Relaxed crystal structures

BaSr2Ge2N2 (P21/m), relaxed in r2SCAN+rVV10:
{"group": "P2_1/m", "cell": {"a": 9.182, "b": 3.915, "c": 9.749, "beta": 111.79}, "sites": [["Sr", "2e", 0.0231, 0.25, 0.171], ["Ba", "2e", 0.6198, 0.25, 0.8555], ["Sr", "2e", 0.8201, 0.25, 0.4443], ["Ge", "2e", 0.2446, 0.25, 0.8419], ["Ge", "2e", 0.4173, 0.25, 0.4472], ["N", "2e", 0.0648, 0.25, 0.6693], ["N", "2e", 0.1682, 0.25, -0.0046]]}

Sr3GaGeN2 (P21/m), relaxed in r2SCAN+rVV10:
{"group": "P2_1/m", "cell": {"a": 9.014, "b": 3.982, "c": 9.609, "beta": 113.49}, "sites": [["Sr", "2e", 0.0213, 0.25, 0.1706], ["Sr", "2e", 0.6169, 0.25, 0.8581], ["Sr", "2e", 0.8173, 0.25, 0.4359], ["Ge", "2e", 0.2549, 0.25, 0.8513], ["Ga", "2e", 0.4283, 0.25, 0.4541], ["N", "2e", 0.064, 0.25, 0.6744], ["N", "2e", 0.1844, 0.25, 0.0112]]}

Sr2ZnGeN (P21/m), relaxed in r2SCAN+rVV10:
{"group": "P2_1/m", "cell": {"a": 7.119, "b": 3.8, "c": 8.975, "beta": 109.15}, "sites": [["Sr", "2e", 0.8018, 0.25, 0.0314], ["Sr", "2e", 0.8149, 0.25, 0.6267], ["N", "2e", 0.1759, 0.25, 0.1696], ["Zn", "2e", 0.458, 0.25, 0.2466], ["Ge", "2e", 0.3051, 0.25, 0.697]]}

Sr4Ga3GeN2 (Pm), relaxed in r2SCAN+rVV10:
{"group": "Pm", "cell": {"a": 7.025, "b": 3.962, "c": 8.859, "beta": 108.67}, "sites": [["Sr", "1a", 0.799, 0, 0.033], ["Sr", "1b", 0.1967, 0.5, 0.963], ["Sr", "1a", 0.813, 0, 0.6227], ["Sr", "1b", 0.188, 0.5, 0.3782], ["N", "1a", 0.175, 0, 0.1666], ["N", "1b", 0.819, 0.5, 0.8279], ["Ga", "1a", 0.4566, 0, 0.2418], ["Ga", "1b", 0.5363, 0.5, 0.7544], ["Ge", "1a", 0.3213, 0, 0.7023], ["Ga", "1b", 0.6896, 0.5, 0.3021]]}

Sr3InGeN2 (P21/m), relaxed in r2SCAN+rVV10:
{"group": "P2_1/m", "cell": {"a": 9.339, "b": 3.833, "c": 9.91, "beta": 111.73}, "sites": [["Sr", "2e", 0.018, 0.25, 0.1653], ["Sr", "2e", 0.6256, 0.25, 0.877], ["Sr", "2e", 0.8278, 0.25, 0.4453], ["Ge", "2e", 0.2508, 0.25, 0.8418], ["In", "2e", 0.3904, 0.25, 0.4183], ["N", "2e", 0.0727, 0.25, 0.6737], ["N", "2e", 0.1787, 0.25, -0.0033]]}

NaSr2Ge2N2 (P21/m), relaxed in r2SCAN+rVV10:
{"group": "P2_1/m", "cell": {"a": 8.841, "b": 3.869, "c": 9.731, "beta": 114.29}, "sites": [["Sr", "2e", 0.0326, 0.25, 0.1707], ["Na", "2e", 0.6224, 0.25, 0.8641], ["Sr", "2e", 0.8109, 0.25, 0.4377], ["Ge", "2e", 0.2588, 0.25, 0.8546], ["Ge", "2e", 0.4121, 0.25, 0.4506], ["N", "2e", 0.0718, 0.25, 0.673], ["N", "2e", 0.1769, 0.25, -0.0018]]}

Sr3Ge2N2 (P21/m), relaxed in PBEsol:
{"group": "P2_1/m", "cell": {"a": 8.961, "b": 3.842, "c": 9.551, "beta": 112.55}, "sites": [["Sr", "2e", 0.0188, 0.25, 0.1701], ["Sr", "2e", 0.6201, 0.25, 0.8531], ["Sr", "2e", 0.8169, 0.25, 0.4433], ["Ge", "2e", 0.2602, 0.25, 0.8491], ["Ge", "2e", 0.4139, 0.25, 0.4423], ["N", "2e", 0.0696, 0.25, 0.6731], ["N", "2e", 0.1842, 0.25, 0.008]]}

Sr3SnGeN2 (P21/m), relaxed in PBEsol:
{"group": "P2_1/m", "cell": {"a": 9.136, "b": 3.927, "c": 9.732, "beta": 112.21}, "sites": [["Sr", "2e", 0.0159, 0.25, 0.1651], ["Sr", "2e", 0.6225, 0.25, 0.8705], ["Sr", "2e", 0.8252, 0.25, 0.4405], ["Ge", "2e", 0.254, 0.25, 0.8452], ["Sn", "2e", 0.3947, 0.25, 0.424], ["N", "2e", 0.0687, 0.25, 0.6726], ["N", "2e", 0.1801, 0.25, 0.003]]}

Sr3SnGeN2 (P21/m), relaxed in r2SCAN+rVV10:
{"group": "P2_1/m", "cell": {"a": 9.141, "b": 4.009, "c": 9.732, "beta": 112.13}, "sites": [["Sr", "2e", 0.017, 0.25, 0.1662], ["Sr", "2e", 0.6224, 0.25, 0.8688], ["Sr", "2e", 0.8241, 0.25, 0.4405], ["Ge", "2e", 0.2525, 0.25, 0.8454], ["Sn", "2e", 0.3986, 0.25, 0.4282], ["N", "2e", 0.0694, 0.25, 0.673], ["N", "2e", 0.1799, 0.25, 0.0028]]}
